Relaxed surfaces of AlN (Pmn21)

Miller indices refer to the conventional cell with roughly a = 3.1 Å, b = 16.2 Å, c = 5.0 Å. A slab's termination, or an adsorbate's site, needn't be the most stable one. Unless it was free, the lattice is the bulk crystal's, which may come from another functional.

A (010) slab (12 Al and 12 N atoms), relaxed in r2SCAN with the first 8 atoms held:
24
Lattice="3.1095 0 0 0 5.0282 0 0 0 28.1918" pbc="T T F"
N 0 0.286 12.322
Al 0 2.192 12.327
N 1.555 2.8 13.212
Al 1.555 4.711 13.212
N 1.555 0.286 15.005
Al 1.555 2.195 15.005
N 0 2.8 15.895
Al 0 4.709 15.896
N 0 4.801 7.025
Al 0 3.072 7.274
Al 1.555 0.388 7.72
N 1.555 2.288 7.791
N 1.555 0.286 9.677
Al 1.555 2.158 9.713
N 0 2.81 10.523
Al 0 4.715 10.511
N 0 0.291 17.692
Al 0 2.208 17.701
Al 1.555 4.697 18.544
N 1.555 2.801 18.574
N 1.555 0.315 20.385
Al 1.555 2.228 20.452
Al 0 4.581 21.007
N 0 2.83 21.202

A (010) slab (12 Al and 12 N atoms), relaxed in r2SCAN with the first 8 atoms held:
24
Lattice="3.1095 0 0 0 5.0282 0 0 0 28.2778" pbc="T T F"
N 0 0.286 12.326
Al 0 2.197 12.327
N 1.555 2.8 13.216
Al 1.555 4.706 13.211
N 1.555 0.294 15.007
Al 1.555 2.193 15.017
N 0 2.793 15.87
Al 0 4.711 15.86
N 0 0.319 7.019
Al 0 2.069 7.214
N 1.555 2.831 7.835
Al 1.555 4.744 7.769
N 1.555 0.288 9.647
Al 1.555 2.184 9.678
N 0 2.805 10.528
Al 0 4.722 10.52
Al 0 2.893 17.766
N 0 4.804 17.755
Al 1.555 0.433 18.515
N 1.555 2.288 18.56
N 1.555 0.291 20.446
Al 1.555 2.184 20.526
Al 0 4.535 20.953
N 0 2.807 21.208

A (130) slab (48 Al and 48 N atoms), relaxed in r2SCAN:
96
Lattice="5.0282 0 0 0 18.6495 0 0 0 22.9547" pbc="T T F"
N 2.285 1.16 6.991
N 2.838 4.319 7.026
N 2.808 16.66 7.013
N 2.833 7.402 7.056
N 2.832 10.49 7.061
N 2.829 13.58 7.051
Al 0.515 1.12 7.188
Al 4.583 4.309 7.243
Al 4.578 16.616 7.192
Al 4.581 7.4 7.261
Al 4.58 10.486 7.265
Al 4.575 13.566 7.25
Al 2.268 2.798 7.823
Al 2.226 5.854 7.804
Al 2.228 8.944 7.819
Al 2.229 12.036 7.82
Al 2.224 15.134 7.811
Al 2.845 18.313 7.828
N 0.284 2.79 7.902
N 0.319 5.853 7.881
N 0.319 8.943 7.895
N 0.318 12.032 7.894
N 0.321 15.115 7.883
N 4.812 18.29 7.905
N 2.814 2.735 9.673
Al 4.698 2.722 9.706
N 2.805 5.835 9.684
Al 4.703 5.834 9.726
N 2.805 8.937 9.697
Al 4.7 8.937 9.737
N 2.804 12.035 9.696
Al 4.697 12.029 9.735
N 2.793 15.107 9.667
Al 4.704 15.094 9.703
Al 0.404 18.214 9.686
N 2.301 18.231 9.656
N 0.286 1.208 10.592
Al 2.213 1.219 10.572
N 0.292 4.281 10.574
Al 2.201 4.287 10.552
N 0.293 7.384 10.583
Al 2.206 7.384 10.56
N 0.293 10.487 10.594
Al 2.208 10.487 10.572
N 0.301 13.581 10.591
Al 2.205 13.592 10.573
Al 2.892 16.745 10.581
N 4.812 16.732 10.599
N 2.816 1.18 12.364
Al 4.719 1.169 12.381
N 2.807 4.275 12.361
Al 4.722 4.274 12.383
N 2.807 7.377 12.371
Al 4.721 7.377 12.395
N 2.806 10.48 12.381
Al 4.715 10.474 12.403
Al 4.727 13.543 12.382
N 2.8 13.554 12.363
Al 0.378 16.666 12.373
N 2.298 16.678 12.355
Al 2.183 2.732 13.22
Al 2.186 5.824 13.218
Al 2.189 8.928 13.229
Al 2.184 12.039 13.249
N 0.29 2.726 13.259
N 0.29 5.824 13.258
N 0.291 8.926 13.271
N 0.3 12.026 13.282
Al 2.918 15.197 13.269
N 4.815 15.179 13.299
N 0.279 18.304 13.288
Al 2.19 18.317 13.252
N 2.832 2.729 15.06
Al 4.743 2.725 15.135
N 2.833 5.818 15.06
Al 4.742 5.817 15.136
N 2.833 8.908 15.074
N 2.798 11.971 15.052
Al 4.783 11.964 15.132
Al 0.331 15.097 15.127
N 2.298 15.12 15.05
N 2.835 18.296 15.072
Al 4.738 18.276 15.143
Al 4.74 8.907 15.151
Al 2.061 1.195 15.705
Al 2.066 4.275 15.69
Al 2.067 7.361 15.693
Al 2.069 10.452 15.712
Al 3.03 13.641 15.767
Al 2.064 16.795 15.763
N 0.315 1.181 15.904
N 0.318 4.272 15.893
N 0.319 7.359 15.899
N 0.323 10.442 15.929
N 0.294 16.751 15.941
N 4.799 13.602 15.964

A (100) slab (48 Al and 48 N atoms), relaxed in r2SCAN:
96
Lattice="5.0282 0 0 0 16.1489 0 0 0 24.8031" pbc="T T F"
N 2.825 13.838 6.945
N 4.794 15.748 6.94
N 2.839 3.157 6.981
N 0.323 4.939 6.981
N 2.846 8.529 6.989
N 0.333 10.309 6.989
Al 4.661 13.941 7.094
Al 2.964 15.645 7.099
Al 4.608 3.311 7.161
Al 2.092 4.783 7.15
Al 4.615 8.685 7.159
Al 2.105 10.154 7.163
Al 0.37 0.406 8.458
N 2.276 0.415 8.508
N 0.288 2.29 8.516
Al 2.207 2.291 8.478
N 2.811 5.834 8.506
Al 4.721 5.848 8.469
N 0.3 7.628 8.51
Al 2.208 7.615 8.47
N 2.819 11.206 8.514
Al 4.722 11.208 8.476
N 0.319 12.99 8.505
Al 2.213 13 8.456
N 2.808 3.144 10.072
Al 4.71 3.148 10.087
Al 2.194 4.945 10.082
N 0.285 4.953 10.065
N 2.802 8.511 10.068
Al 4.713 8.524 10.085
N 0.29 10.32 10.07
Al 2.203 10.31 10.085
N 2.798 13.848 10.055
Al 4.717 13.855 10.068
Al 2.899 15.738 10.074
N 4.809 15.744 10.059
Al 0.384 0.404 11.618
N 2.292 0.41 11.624
N 0.283 2.293 11.633
Al 2.201 2.297 11.627
N 2.804 5.833 11.626
Al 4.715 5.835 11.62
N 0.291 7.629 11.628
Al 2.199 7.626 11.62
N 2.805 11.204 11.628
Al 4.711 11.203 11.621
N 0.299 12.999 11.618
Al 2.198 13.005 11.612
N 2.813 3.15 13.185
Al 4.712 3.144 13.191
N 0.291 4.945 13.175
Al 2.197 4.946 13.183
N 2.805 8.52 13.175
Al 4.713 8.523 13.183
N 0.29 10.316 13.177
Al 2.201 10.313 13.183
N 2.797 13.856 13.17
Al 4.715 13.852 13.176
Al 2.898 15.745 13.185
N 4.806 15.738 13.179
Al 0.385 0.411 14.73
N 2.294 0.405 14.744
N 0.284 2.301 14.748
Al 2.203 2.294 14.735
N 2.804 5.829 14.733
Al 4.717 5.839 14.718
N 0.288 7.638 14.735
Al 2.199 7.625 14.718
N 2.799 11.196 14.738
Al 4.708 11.204 14.721
N 0.293 13.005 14.731
Al 2.196 13.001 14.716
Al 4.727 3.149 16.347
N 2.833 3.159 16.298
N 0.305 4.942 16.289
Al 2.208 4.941 16.327
N 2.814 8.521 16.293
Al 4.722 8.534 16.333
N 0.297 10.315 16.297
Al 2.207 10.301 16.335
N 2.802 13.858 16.287
Al 4.721 13.858 16.325
Al 2.884 15.743 16.345
N 4.791 15.733 16.295
Al 4.619 5.995 17.64
Al 2.101 7.464 17.644
Al 2.094 12.838 17.643
Al 0.45 0.503 17.704
Al 2.147 2.208 17.709
Al 4.606 11.366 17.653
N 2.848 5.84 17.814
N 0.332 7.62 17.814
N 2.837 11.21 17.822
N 0.325 12.992 17.822
N 2.28 0.401 17.863
N 0.311 2.311 17.858
